Relaxed structures: Pnma SrRuO3(010) on I-42d CuBSe2(101)

2 cells of SrRuO3(010) on 2 of CuBSe2(101), with [100] along [010]; the film is strained by −1.3% and −4.7% in the plane and +3.3% along its normal. The learned potential PET-MAD placed the film on the substrate, for up to three pairs of terminations. DFT then relaxed up to 6 Å on each side of the interface, with the rest of the substrate held and the rest of the film rigid, and the same atoms of each slab alone.

The interface (16 B, 16 Cu, 36 O, 12 Ru, 32 Se and 12 Sr atoms), relaxed in r2SCAN+rVV10:
124
Lattice="5.2733 0 0 0 10.9908 0 0 0 43.2" pbc="T T F"
Se 3.919 0.525 6.965
Se 1.282 6.02 6.965
Se 3.727 3.812 7.663
Se 1.09 9.307 7.663
B 2.926 1.992 7.848
B 0.29 7.487 7.848
B 2.629 5.412 8.383
B 5.266 10.907 8.383
Se 1.237 1.632 8.778
Se 3.874 7.128 8.778
Cu 5.215 3.471 9.511
Cu 2.579 8.966 9.511
Se 1.568 5.069 10.137
Se 4.205 10.565 10.137
Cu 2.64 1.29 10.67
Cu 0.004 6.785 10.67
Se 3.953 3.096 11.486
Se 1.316 8.592 11.486
B 2.634 4.658 11.862
B 5.271 10.153 11.862
Se 1.075 0.86 12.429
Se 3.712 6.356 12.429
B 0 2.55 13.008
B 2.637 8.046 13.008
Se 1.318 4.124 13.373
Se 3.955 9.619 13.373
Cu 2.637 0.435 14.164
Cu 0 5.931 14.164
Se 4.198 2.125 14.743
Se 1.562 7.621 14.743
Cu 2.637 3.815 15.321
Cu 0 9.311 15.321
Se 1.318 0.127 16.113
Se 3.955 5.622 16.113
B 0 1.7 16.478
B 2.637 7.196 16.478
Se 1.075 3.39 17.056
Se 3.712 8.886 17.056
B 0 5.08 17.634
B 2.637 10.576 17.634
Se 3.955 1.159 17.999
Se 1.318 6.654 17.999
Cu 2.637 2.965 18.791
Cu 0 8.461 18.791
Se 1.552 10.171 19.347
Se 4.203 4.661 19.379
Cu 5.191 0.809 19.998
Cu 2.54 6.265 20.001
Se 3.893 8.103 20.638
Se 1.29 2.612 20.687
B 5.257 4.191 21.122
B 2.61 9.695 21.066
Se 3.708 0.333 21.802
Se 1.062 5.856 21.826
B 2.557 2.016 22.241
B 5.184 7.621 22.177
Se 1.174 9.243 22.491
Se 3.876 3.664 22.605
Se 1.324 1.734 23.824
Cu 2.609 5.412 23.775
Se 4.243 7.282 23.917
Cu 4.871 10.831 23.858
Cu 0.533 3.933 24.2
Cu 2.745 9.066 24.174
O 2.798 4.606 25.724
O 0.059 10.514 25.708
O 0.169 4.941 25.804
O 2.688 10.043 25.818
Ru 1.652 0.712 26.086
Ru 1.66 6.177 26.069
Ru 4.311 8.856 26.112
Ru 4.271 3.412 26.204
O 3.126 1.888 26.454
O 3.115 7.373 26.509
O 0.523 7.678 26.492
O 0.454 2.158 26.588
Sr 4.407 0.646 28.11
Sr 4.432 6.195 28.148
Sr 1.797 8.874 28.139
O 1.679 0.309 28.187
Sr 1.768 3.397 28.151
O 4.297 3.768 28.186
O 4.349 9.217 28.161
O 1.69 5.838 28.252
O 3.215 1.782 29.93
O 0.58 2.253 29.944
O 3.22 7.283 29.963
O 0.583 7.745 29.955
Ru 1.657 0.642 30.143
Ru 4.29 3.385 30.164
Ru 1.66 6.13 30.167
Ru 4.299 8.891 30.157
O 2.746 4.539 30.407
O 0.11 4.991 30.397
O 2.75 10.038 30.386
O 0.11 10.494 30.392
Sr 4.153 0.633 32.151
O 1.654 0.954 32.151
O 4.29 3.095 32.151
Sr 1.517 3.416 32.151
Sr 4.153 6.128 32.151
O 1.654 6.45 32.151
O 4.29 8.59 32.151
Sr 1.517 8.912 32.151
O 2.799 4.613 33.945
O 0.162 4.932 33.945
O 2.799 10.108 33.945
O 0.162 10.427 33.945
Ru 1.635 0.651 34.178
Ru 4.271 3.398 34.178
Ru 1.635 6.146 34.178
Ru 4.271 8.894 34.178
O 3.107 1.865 34.41
O 0.47 2.184 34.41
O 3.107 7.36 34.41
O 0.47 7.68 34.41
O 1.615 0.347 36.204
Sr 4.389 0.669 36.204
Sr 1.752 3.38 36.204
O 4.252 3.702 36.204
O 1.615 5.843 36.204
Sr 4.389 6.164 36.204
Sr 1.752 8.876 36.204
O 4.252 9.197 36.204

The strained slab of Pnma SrRuO3(010) alone (36 O, 12 Ru and 12 Sr atoms), relaxed in r2SCAN+rVV10:
60
Lattice="5.2733 0 0 0 10.9908 0 0 0 24" pbc="T T F"
O 2.834 4.638 6.885
O 0.197 4.942 6.885
O 2.834 10.134 6.885
O 0.197 10.437 6.885
Ru 1.664 0.622 7.189
Ru 4.3 3.462 7.189
Ru 1.664 6.117 7.189
Ru 4.3 8.957 7.189
O 3.109 1.92 7.329
O 0.473 2.165 7.328
O 3.109 7.415 7.329
O 0.473 7.66 7.329
O 1.69 0.342 9.136
Sr 4.392 0.697 9.059
Sr 1.755 3.387 9.059
O 4.328 3.742 9.137
O 1.69 5.838 9.136
Sr 4.392 6.192 9.059
Sr 1.755 8.882 9.059
O 4.327 9.237 9.137
O 3.221 1.798 10.912
O 0.585 2.283 10.912
O 3.221 7.294 10.913
O 0.585 7.779 10.912
Ru 1.652 0.676 11.147
Ru 4.288 3.405 11.147
Ru 1.652 6.172 11.147
Ru 4.288 8.9 11.147
O 2.72 4.542 11.326
O 0.084 5.034 11.326
O 2.72 10.038 11.326
O 0.084 10.53 11.326
Sr 4.161 0.648 13.13
O 1.662 0.969 13.13
O 4.298 3.11 13.13
Sr 1.525 3.432 13.13
Sr 4.161 6.143 13.13
O 1.662 6.465 13.13
O 4.298 8.605 13.13
Sr 1.525 8.927 13.13
O 2.807 4.628 14.923
O 0.17 4.947 14.923
O 2.807 10.123 14.923
O 0.17 10.443 14.923
Ru 1.642 0.666 15.156
Ru 4.279 3.413 15.156
Ru 1.642 6.161 15.156
Ru 4.279 8.909 15.156
O 3.115 1.88 15.389
O 0.478 2.199 15.389
O 3.115 7.375 15.389
O 0.478 7.695 15.389
O 1.623 0.362 17.183
Sr 4.397 0.684 17.183
Sr 1.76 3.395 17.183
O 4.26 3.717 17.183
O 1.623 5.858 17.183
Sr 4.397 6.179 17.183
Sr 1.76 8.891 17.183
O 4.26 9.213 17.183

The interface (16 B, 16 Cu, 36 O, 12 Ru, 32 Se and 12 Sr atoms), relaxed in r2SCAN+rVV10:
124
Lattice="5.2733 0 0 0 10.9908 0 0 0 43.2" pbc="T T F"
Se 3.919 0.525 6.54
Se 1.282 6.02 6.54
Se 3.727 3.812 7.238
Se 1.09 9.307 7.238
B 2.926 1.992 7.423
B 0.29 7.487 7.423
B 2.629 5.412 7.958
B 5.266 10.907 7.958
Se 1.237 1.632 8.353
Se 3.874 7.128 8.353
Cu 5.215 3.471 9.085
Cu 2.579 8.966 9.085
Se 1.568 5.069 9.712
Se 4.205 10.565 9.712
Cu 2.64 1.29 10.245
Cu 0.004 6.785 10.245
Se 3.953 3.096 11.061
Se 1.316 8.592 11.061
B 2.634 4.658 11.436
B 5.271 10.153 11.436
Se 1.075 0.86 12.004
Se 3.712 6.356 12.004
B 0 2.55 12.582
B 2.637 8.046 12.582
Se 1.318 4.124 12.947
Se 3.955 9.619 12.947
Cu 2.637 0.435 13.739
Cu 0 5.931 13.739
Se 4.198 2.125 14.318
Se 1.562 7.621 14.318
Cu 2.637 3.815 14.896
Cu 0 9.311 14.896
Se 1.318 0.127 15.688
Se 3.955 5.622 15.688
B 0 1.7 16.052
B 2.637 7.196 16.052
Se 1.075 3.39 16.631
Se 3.712 8.886 16.631
B 0 5.08 17.209
B 2.637 10.576 17.209
Se 3.955 1.159 17.574
Se 1.318 6.654 17.574
Cu 2.637 2.965 18.366
Cu 0 8.461 18.366
Se 1.549 10.161 18.925
Se 4.21 4.634 18.967
Cu 5.265 0.85 19.537
Cu 2.614 6.281 19.513
Se 1.337 2.658 20.301
Se 3.901 8.12 20.25
B 2.627 9.716 20.64
B 0.02 4.191 20.715
Se 3.688 0.413 21.238
Se 1.077 5.897 21.253
B 2.593 2.113 21.847
B 5.193 7.584 21.772
Se 1.178 9.236 22.107
Se 4.015 3.617 22.284
Cu 0.186 0.355 22.726
Cu 2.877 5.639 22.691
Cu 2.581 8.066 23.353
Se 4.521 7.085 23.644
Se 1.873 1.642 23.668
Cu 5.271 2.999 24.236
O 0.029 3.285 26.12
O 2.728 5.775 26.324
O 2.727 0.12 26.373
Sr 0.137 0.252 26.379
Sr 2.747 3.201 26.373
Sr 0.152 5.866 26.421
O 0.113 8.709 26.394
Sr 2.808 8.581 26.465
O 4.296 1.441 28.141
O 1.654 1.974 28.12
O 4.304 6.95 28.238
Ru 2.707 0.346 28.31
Ru 0.061 3.074 28.291
Ru 2.711 5.837 28.322
O 1.667 7.476 28.256
O 3.744 4.196 28.422
O 1.112 4.724 28.404
Ru 0.081 8.587 28.362
O 3.749 9.692 28.509
O 1.106 10.238 28.486
O 0.054 2.861 30.292
Sr 2.614 3.108 30.346
Sr 5.247 0.354 30.371
O 2.685 0.603 30.361
Sr 5.264 5.82 30.355
O 2.694 6.047 30.363
O 0.056 8.356 30.377
Sr 2.623 8.578 30.392
O 3.873 4.312 32.113
O 1.236 4.631 32.113
O 3.873 9.807 32.113
O 1.236 10.126 32.113
Ru 2.708 0.35 32.346
Ru 0.072 3.097 32.346
Ru 2.708 5.845 32.346
Ru 0.072 8.593 32.346
O 4.181 1.564 32.578
O 1.544 1.883 32.578
O 4.181 7.059 32.578
O 1.544 7.379 32.578
O 2.689 0.046 34.372
Sr 0.19 0.368 34.372
Sr 2.826 3.079 34.372
O 0.052 3.401 34.372
O 2.689 5.541 34.372
Sr 0.19 5.863 34.372
Sr 2.826 8.575 34.372
O 0.052 8.896 34.372
O 4.181 1.564 36.166
O 1.544 1.883 36.166
O 4.181 7.059 36.166
O 1.544 7.379 36.166
Ru 2.708 0.35 36.399
Ru 0.072 3.097 36.399
Ru 2.708 5.845 36.399
Ru 0.072 8.593 36.399
O 3.873 4.312 36.631
O 1.236 4.631 36.631
O 3.873 9.807 36.631
O 1.236 10.126 36.631

The strained slab of Pnma SrRuO3(010) alone (36 O, 12 Ru and 12 Sr atoms), relaxed in r2SCAN+rVV10:
60
Lattice="5.2733 0 0 0 10.9908 0 0 0 24" pbc="T T F"
O 2.733 0.208 6.848
O 0.097 3.213 6.848
O 2.733 5.704 6.848
O 0.097 8.708 6.848
Sr 0.157 0.302 6.983
Sr 2.793 3.118 6.984
Sr 0.157 5.798 6.983
Sr 2.793 8.614 6.984
O 4.302 1.449 8.737
O 1.666 1.972 8.738
O 4.303 6.944 8.737
O 1.666 7.468 8.738
Ru 2.715 0.34 8.862
Ru 0.079 3.081 8.862
Ru 2.715 5.835 8.862
Ru 0.079 8.577 8.862
O 3.749 4.188 8.997
O 1.112 4.728 8.997
O 3.749 9.684 8.997
O 1.112 10.223 8.997
Sr 5.257 0.332 10.917
O 2.691 0.569 10.904
O 0.054 2.85 10.904
Sr 2.621 3.088 10.917
Sr 5.257 5.828 10.917
O 2.691 6.065 10.904
O 0.054 8.346 10.904
Sr 2.621 8.583 10.917
O 3.874 4.298 12.664
O 1.237 4.617 12.664
O 3.874 9.793 12.664
O 1.237 10.112 12.664
Ru 2.71 0.336 12.897
Ru 0.073 3.083 12.897
Ru 2.71 5.831 12.897
Ru 0.073 8.579 12.897
O 4.182 1.55 13.13
O 1.546 1.869 13.13
O 4.182 7.045 13.13
O 1.546 7.364 13.13
O 2.69 0.032 14.923
Sr 0.191 0.354 14.923
Sr 2.827 3.065 14.923
O 0.054 3.387 14.923
O 2.69 5.527 14.923
Sr 0.191 5.849 14.923
Sr 2.827 8.561 14.923
O 0.054 8.882 14.923
O 4.182 1.55 16.717
O 1.546 1.869 16.717
O 4.182 7.045 16.717
O 1.546 7.364 16.717
Ru 2.71 0.336 16.95
Ru 0.073 3.083 16.95
Ru 2.71 5.831 16.95
Ru 0.073 8.579 16.95
O 3.874 4.298 17.183
O 1.237 4.617 17.183
O 3.874 9.793 17.183
O 1.237 10.112 17.183

The interface (16 B, 16 Cu, 36 O, 12 Ru, 32 Se and 12 Sr atoms), relaxed in r2SCAN+rVV10:
124
Lattice="5.2733 0 0 0 10.9908 0 0 0 44.8" pbc="T T F"
Se 1.959 2.655 7.268
Se 4.596 8.151 7.268
Cu 0.083 1.523 7.538
Cu 2.72 7.018 7.538
Cu 0.25 3.924 8.32
Cu 2.887 9.419 8.32
Se 3.881 0.511 8.87
Se 1.244 6.006 8.87
B 2.577 2.156 9.169
B 5.213 7.652 9.169
Se 3.709 3.82 9.798
Se 1.072 9.315 9.798
B 0.003 0.025 10.367
B 2.639 5.52 10.367
Se 1.303 1.599 10.734
Se 3.94 7.095 10.734
Cu 5.271 3.41 11.523
Cu 2.634 8.906 11.523
Se 1.562 5.089 12.098
Se 4.199 10.585 12.098
Cu 2.637 1.285 12.673
Cu 0 6.781 12.673
Se 3.955 3.092 13.465
Se 1.318 8.588 13.465
B 2.637 4.666 13.83
B 0 10.161 13.83
Se 1.075 0.86 14.408
Se 3.712 6.356 14.408
B 0 2.55 14.986
B 2.637 8.046 14.986
Se 1.318 4.124 15.351
Se 3.955 9.619 15.351
Cu 2.637 0.435 16.143
Cu 0 5.931 16.143
Se 4.198 2.125 16.721
Se 1.562 7.621 16.721
Cu 2.637 3.815 17.3
Cu 0 9.311 17.3
Se 1.318 0.127 18.091
Se 3.955 5.622 18.091
B 0 1.7 18.456
B 2.637 7.196 18.456
Se 1.075 3.39 19.035
Se 3.712 8.886 19.035
B 5.268 5.081 19.599
B 2.636 10.592 19.613
Se 3.964 1.152 19.997
Se 1.314 6.649 19.98
Cu 2.671 2.987 20.733
Cu 0.012 8.465 20.81
Se 4.217 4.677 21.324
Se 1.577 10.196 21.354
Cu 5.207 0.82 22.002
Cu 2.591 6.286 21.951
Se 1.303 2.645 22.62
Se 3.875 8.129 22.674
B 0.031 4.241 23.036
B 2.678 9.864 23.083
B 0.279 7.715 23.581
Se 3.744 0.444 23.841
Se 1.085 5.899 23.786
B 2.73 2.24 23.99
Se 3.913 3.783 24.468
Se 1.335 9.137 24.494
O 0.114 2.155 27.235
Sr 2.687 2.256 27.168
Sr 0.03 5.038 27.177
O 2.697 5.178 27.23
O 0.057 7.653 27.198
Sr 2.66 7.756 27.189
Sr 0.029 10.584 27.159
O 2.731 10.665 27.218
O 3.758 3.385 29.048
O 1.109 9.456 29.038
O 1.115 3.959 29.073
O 3.744 8.871 29.06
Ru 0.101 2.295 29.165
Ru 2.728 5.042 29.161
Ru 0.088 7.795 29.15
Ru 2.73 10.534 29.157
O 4.349 0.633 29.289
O 1.716 1.207 29.302
O 4.346 6.13 29.285
O 1.706 6.706 29.293
Sr 2.818 2.3 31.215
O 0.106 2.514 31.204
O 2.751 4.833 31.203
Sr 0.18 5.051 31.215
Sr 2.817 7.79 31.216
O 0.112 8.009 31.196
O 2.745 10.322 31.201
Sr 0.18 10.541 31.212
O 4.201 0.764 32.952
O 1.564 1.084 32.952
O 4.201 6.26 32.952
O 1.564 6.579 32.952
Ru 0.091 2.298 33.184
Ru 2.728 5.046 33.184
Ru 0.091 7.793 33.184
Ru 2.728 10.541 33.184
O 3.892 3.512 33.417
O 1.256 3.831 33.417
O 3.892 9.008 33.417
O 1.256 9.327 33.417
O 0.111 1.994 35.211
Sr 2.61 2.316 35.211
Sr 5.247 5.027 35.211
O 2.747 5.349 35.211
O 0.111 7.49 35.211
Sr 2.61 7.811 35.211
Sr 5.247 10.523 35.211
O 2.747 10.845 35.211
O 3.892 3.512 37.005
O 1.256 3.831 37.005
O 3.892 9.008 37.005
O 1.256 9.327 37.005
Ru 0.091 2.298 37.237
Ru 2.728 5.046 37.237
Ru 0.091 7.793 37.237
Ru 2.728 10.541 37.237
O 4.201 0.764 37.47
O 1.564 1.084 37.47
O 4.201 6.26 37.47
O 1.564 6.579 37.47
